Relaxed structures: I-42d AgInSe2(101) on P63mc AlN(11-20)

2 cells of AgInSe2(101) on 3 of AlN(11-20), with [1-1-1] along [1-101]; the film is strained by +2.2% and −3.7% in the plane and +1.3% along its normal. The learned potential PET-MAD placed the film on the substrate, for up to three pairs of terminations. DFT then relaxed up to 6 Å on each side of the interface, with the rest of the substrate held and the rest of the film rigid, and the same atoms of each slab alone.

The strained slab of I-42d AgInSe2(101) alone (20 Ag, 20 In and 40 Se atoms), relaxed in r2SCAN+rVV10:
80
Lattice="4.9718 5.3721 0 -9.9436 5.3721 0 0 0 40.32" pbc="T T F"
Se -0.912 4.34 7.008
Se -3.401 9.71 7.009
Se -4.59 6.161 7.901
Se 2.868 6.167 7.9
In -6.228 4.25 8.299
In 1.232 4.255 8.3
In -9.723 5.51 8.838
In -2.265 5.506 8.838
Se 1.644 2.185 9.731
Se -0.846 7.555 9.734
Ag -5.712 6.923 10.118
Ag 1.742 6.922 10.117
Se -2.27 3.921 10.927
Se -4.756 9.296 10.925
Ag 0.2 3.395 11.584
Ag -2.288 8.769 11.586
Se -5.869 5.532 12.361
Se 1.588 5.532 12.361
In -3.396 5.016 12.992
In 4.062 5.016 12.992
Se 0.382 1.785 13.694
Se -2.104 7.157 13.694
In -7.104 6.612 14.377
In 0.353 6.613 14.377
Se -3.352 3.41 15.036
Se -5.838 8.783 15.036
Ag -0.879 2.862 15.744
Ag -3.365 8.234 15.744
Se -7.041 5.05 16.453
Se 0.417 5.05 16.453
Ag -4.544 4.528 17.097
Ag 2.914 4.528 17.097
Se -0.736 1.304 17.868
Se -3.222 6.676 17.868
In -8.206 6.16 18.5
In -0.748 6.16 18.5
Se -4.428 2.929 19.202
Se -6.914 8.301 19.202
In -1.971 2.385 19.884
In -4.457 7.757 19.884
Se -8.162 4.555 20.543
Se -0.705 4.555 20.543
Ag -5.689 4.006 21.251
Ag 1.769 4.006 21.251
Se -4.393 6.194 21.96
Se 3.064 6.194 21.96
Ag -9.354 5.672 22.605
Ag -1.896 5.673 22.605
Se 1.912 2.448 23.376
Se -0.574 7.82 23.376
In -3.072 1.932 24.007
In -5.558 7.304 24.007
Se -1.781 4.073 24.709
Se -4.267 9.445 24.709
In 0.677 3.529 25.391
In -1.809 8.901 25.391
Se -5.515 5.699 26.05
Se 1.943 5.699 26.05
Ag -3.041 5.15 26.758
Ag 4.417 5.15 26.758
Se 0.74 1.966 27.468
Se -1.746 7.338 27.468
Ag -6.706 6.817 28.112
Ag 0.751 6.817 28.112
Se -2.928 3.602 28.891
Se -5.414 8.974 28.891
In -0.474 3.029 29.506
In -2.96 8.401 29.506
Se -6.572 5.156 30.154
Se 0.886 5.156 30.154
In -4.136 4.589 31.001
In 3.322 4.589 31.001
Se -0.219 1.387 31.518
Se -2.705 6.76 31.518
Ag -7.414 6.828 31.889
Ag 0.043 6.828 31.889
Ag -2.216 2.432 32.57
Ag -4.702 7.804 32.57
Se -4.334 3.483 33.306
Se 3.123 3.483 33.306

The interface (20 Ag, 72 Al, 20 In, 72 N and 40 Se atoms), relaxed in r2SCAN+rVV10:
224
Lattice="4.9718 5.3721 0 -9.9436 5.3721 0 0 0 60.48" pbc="T T F"
N -4.349 4.478 7.872
N 0.623 4.478 7.872
N -6.837 6.269 7.871
N -1.865 6.269 7.871
N 3.107 6.269 7.871
N -4.349 9.85 7.872
Al -0.103 0.734 8.042
Al -7.559 4.64 8.039
Al -2.587 4.64 8.039
Al 2.385 4.64 8.039
Al -5.074 6.106 8.042
Al -0.103 6.106 8.042
Al -2.484 1.804 9.354
N 0.591 1.79 9.392
Al -4.971 3.568 9.353
N -1.895 3.582 9.39
Al 0.001 3.568 9.353
N 3.077 3.582 9.39
Al -7.456 7.176 9.354
N -4.381 7.162 9.392
Al -2.484 7.176 9.354
N 0.591 7.162 9.392
Al -4.971 8.94 9.353
N -1.895 8.954 9.39
N -4.394 4.468 10.947
N 0.577 4.468 10.947
N -6.881 6.277 10.947
N -1.909 6.277 10.947
N 3.063 6.277 10.947
N -4.394 9.84 10.947
Al -0.009 0.891 10.966
Al -7.466 4.482 10.965
Al -2.494 4.482 10.965
Al 2.478 4.482 10.965
Al -4.981 6.263 10.966
Al -0.009 6.263 10.966
Al -2.494 1.794 12.502
N 0.582 1.79 12.5
Al -4.98 3.579 12.501
N -1.904 3.582 12.499
Al -0.009 3.579 12.501
N 3.068 3.582 12.499
Al -7.466 7.166 12.502
N -4.39 7.162 12.5
Al -2.494 7.166 12.502
N 0.582 7.162 12.5
Al -4.98 8.951 12.501
N -1.904 8.954 12.499
Al -0.008 0.895 14.048
Al -7.466 4.477 14.048
N -4.392 4.477 14.048
Al -2.494 4.477 14.048
N 0.58 4.477 14.048
Al 2.478 4.477 14.048
N -6.878 6.267 14.048
Al -4.98 6.267 14.048
N -1.906 6.267 14.048
Al -0.008 6.267 14.048
N 3.066 6.267 14.048
N -4.392 9.849 14.048
Al -2.494 1.791 15.599
N 0.58 1.791 15.599
Al -4.98 3.581 15.599
N -1.906 3.581 15.599
Al -0.008 3.581 15.599
N 3.066 3.581 15.599
Al -7.466 7.163 15.599
N -4.392 7.163 15.599
Al -2.494 7.163 15.599
N 0.58 7.163 15.599
Al -4.98 8.954 15.599
N -1.906 8.954 15.599
Al -0.008 0.895 17.15
Al -7.466 4.477 17.15
N -4.392 4.477 17.15
Al -2.494 4.477 17.15
N 0.58 4.477 17.15
Al 2.478 4.477 17.15
N -6.878 6.267 17.15
Al -4.98 6.267 17.15
N -1.906 6.267 17.15
Al -0.008 6.267 17.15
N 3.066 6.267 17.15
N -4.392 9.849 17.15
Al -2.494 1.791 18.701
N 0.58 1.791 18.701
Al -4.98 3.581 18.701
N -1.906 3.581 18.701
Al -0.008 3.581 18.701
N 3.066 3.581 18.701
Al -7.466 7.163 18.701
N -4.392 7.163 18.701
Al -2.494 7.163 18.701
N 0.58 7.163 18.701
Al -4.98 8.954 18.701
N -1.906 8.954 18.701
Al 2.477 4.484 20.246
N -6.872 6.261 20.236
Al -4.972 6.261 20.249
N -4.389 9.854 20.246
Al -0.012 0.898 20.253
Al -7.461 4.47 20.252
N -4.389 4.467 20.262
Al -2.492 4.478 20.26
N 0.581 4.48 20.252
N -1.905 6.269 20.267
Al -0.01 6.272 20.261
N 3.061 6.277 20.264
Al -2.498 1.803 21.824
N 0.583 1.797 21.8
Al -4.982 3.57 21.812
N -1.91 3.596 21.82
Al -0.016 3.583 21.791
N 3.069 3.589 21.793
N -4.386 7.148 21.794
N 0.571 7.147 21.833
Al -7.462 7.165 21.762
Al -2.49 7.156 21.838
Al -4.971 8.942 21.777
N -1.905 8.948 21.797
Al 2.474 4.516 23.341
N -6.846 6.236 23.287
N -4.375 9.875 23.33
Al 0.013 0.898 23.371
N -4.376 4.442 23.401
Al -7.446 4.463 23.378
Al -2.484 4.481 23.412
N 0.585 4.481 23.356
Al -4.955 6.243 23.374
N -1.932 6.278 23.445
Al -0.037 6.256 23.41
N 3.094 6.28 23.377
Al -7.423 7.266 24.67
Al -5.06 8.85 24.687
Al -5.092 3.43 24.812
Al -0.023 3.489 24.806
N 3.091 3.598 24.824
N -4.464 7.198 24.846
Al -2.484 1.806 24.919
N 0.727 1.812 24.857
N -1.835 3.533 24.882
N 0.634 7.119 24.926
N -1.9 8.965 24.876
Al -2.643 7.289 24.955
Ag -3.021 4.325 26.608
Ag 0.187 5.881 26.768
Ag 2.09 3.894 26.861
Ag -8.805 6.124 26.915
Se 3.436 6.134 26.971
Se -2.363 6.666 27.305
Se -4.391 2.89 28.249
Se -6.808 7.489 28.437
In -4.228 7.588 28.763
In -1.921 2.406 28.923
Se -0.308 4.489 29.092
Se -8.211 4.57 29.232
In 2.031 3.858 30.066
In -5.784 4.026 30.131
Se -4.266 6.021 30.845
Se 3.181 6.053 30.848
Ag -9.266 5.543 31.457
Ag -1.808 5.543 31.457
Se 1.973 2.358 32.167
Se -0.513 7.731 32.167
Ag -2.988 1.837 32.811
Ag -5.473 7.209 32.811
Se -1.665 3.985 33.582
Se -4.151 9.357 33.582
In 0.808 3.469 34.213
In -1.677 8.841 34.213
Se -5.358 5.61 34.915
Se 2.1 5.61 34.915
In -2.9 5.066 35.597
In 4.557 5.066 35.597
Se 0.852 1.864 36.256
Se -1.634 7.236 36.256
Ag -6.618 6.687 36.965
Ag 0.839 6.687 36.965
Se -2.837 3.503 37.674
Se -5.323 8.875 37.674
Ag -0.34 2.981 38.318
Ag -2.826 8.354 38.318
Se -6.475 5.129 39.089
Se 0.982 5.129 39.089
In -4.002 4.613 39.72
In 3.456 4.613 39.72
Se -0.224 1.382 40.422
Se -2.71 6.754 40.422
In -7.71 6.21 41.105
In -0.253 6.21 41.105
Se -3.958 3.008 41.763
Se -6.444 8.38 41.763
Ag -1.485 2.459 42.472
Ag -3.971 7.831 42.472
Se -7.647 4.647 43.181
Se -0.189 4.647 43.181
Ag -5.15 4.126 43.825
Ag 2.308 4.126 43.825
Se -1.342 0.901 44.596
Se -3.828 6.274 44.596
In -8.812 5.758 45.227
In -1.354 5.758 45.227
Se -7.52 7.899 45.929
Se -0.062 7.899 45.929
In -2.577 1.982 46.612
In -5.063 7.354 46.612
Se -1.31 4.152 47.27
Se -3.796 9.524 47.27
Ag -6.282 3.64 48.002
Ag 1.176 3.64 48.002
Se -5.007 5.832 48.706
Se 2.45 5.832 48.706
Ag -2.613 4.944 49.421
Ag -5.099 10.316 49.421
Se 1.266 1.831 49.922
Se -1.22 7.203 49.922
In -6.184 6.921 50.794
In 1.274 6.921 50.794
In -0.041 3.499 51.337
In -2.527 8.871 51.337
Se -2.56 3.683 51.716
Se -5.046 9.056 51.716
Se -6.114 5.139 52.63
Se 1.344 5.139 52.63

The strained slab of I-42d AgInSe2(101) alone (20 Ag, 20 In and 40 Se atoms), relaxed in r2SCAN+rVV10:
80
Lattice="4.9718 5.3721 0 -9.9436 5.3721 0 0 0 40.32" pbc="T T F"
Se -0.739 1.691 7.008
Se -3.225 7.063 7.007
Ag -3.843 4.781 7.719
Ag 3.614 4.78 7.719
Ag -8.781 6.093 8.4
Ag -1.323 6.093 8.4
Se -4.338 2.614 8.809
Se -6.824 7.986 8.809
In -1.748 2.249 9.299
In -4.234 7.621 9.299
Se -7.969 4.403 10.149
Se -0.511 4.403 10.149
In -5.475 3.904 10.781
In 1.982 3.904 10.781
Se -4.26 6.093 11.427
Se 3.197 6.093 11.427
Ag -9.265 5.52 12.14
Ag -1.807 5.52 12.14
Se 1.974 2.336 12.849
Se -0.512 7.708 12.849
Ag -2.986 1.815 13.493
Ag -5.472 7.187 13.493
Se -1.664 3.962 14.264
Se -4.15 9.335 14.264
In 0.81 3.446 14.895
In -1.676 8.819 14.895
Se -5.357 5.588 15.598
Se 2.101 5.588 15.598
In -2.899 5.043 16.28
In 4.559 5.043 16.28
Se 0.853 1.841 16.939
Se -1.633 7.213 16.939
Ag -6.617 6.665 17.647
Ag 0.841 6.665 17.647
Se -2.836 3.48 18.356
Se -5.322 8.852 18.356
Ag -0.339 2.959 19.001
Ag -2.825 8.331 19.001
Se -6.474 5.107 19.772
Se 0.984 5.107 19.772
In -4 4.591 20.403
In 3.457 4.591 20.403
Se -0.223 1.36 21.105
Se -2.709 6.732 21.105
In -7.709 6.188 21.787
In -0.252 6.188 21.787
Se -3.957 2.986 22.446
Se -6.443 8.358 22.446
Ag -1.483 2.437 23.154
Ag -3.969 7.809 23.154
Se -7.646 4.625 23.864
Se -0.188 4.625 23.864
Ag -5.149 4.103 24.508
Ag 2.309 4.103 24.508
Se -1.34 0.879 25.279
Se -3.826 6.251 25.279
In -8.81 5.735 25.91
In -1.353 5.735 25.91
Se -7.519 7.876 26.612
Se -0.061 7.876 26.612
In -2.576 1.96 27.294
In -5.061 7.332 27.294
Se -1.309 4.13 27.953
Se -3.795 9.502 27.953
Ag -6.281 3.618 28.685
Ag 1.177 3.618 28.685
Se -5.006 5.81 29.389
Se 2.452 5.81 29.389
Ag -2.612 4.922 30.103
Ag -5.098 10.294 30.103
Se 1.267 1.809 30.605
Se -1.218 7.181 30.605
In -6.182 6.898 31.476
In 1.275 6.898 31.476
In -0.04 3.477 32.02
In -2.526 8.849 32.02
Se -2.558 3.661 32.399
Se -5.044 9.033 32.399
Se -6.112 5.117 33.313
Se 1.345 5.117 33.313
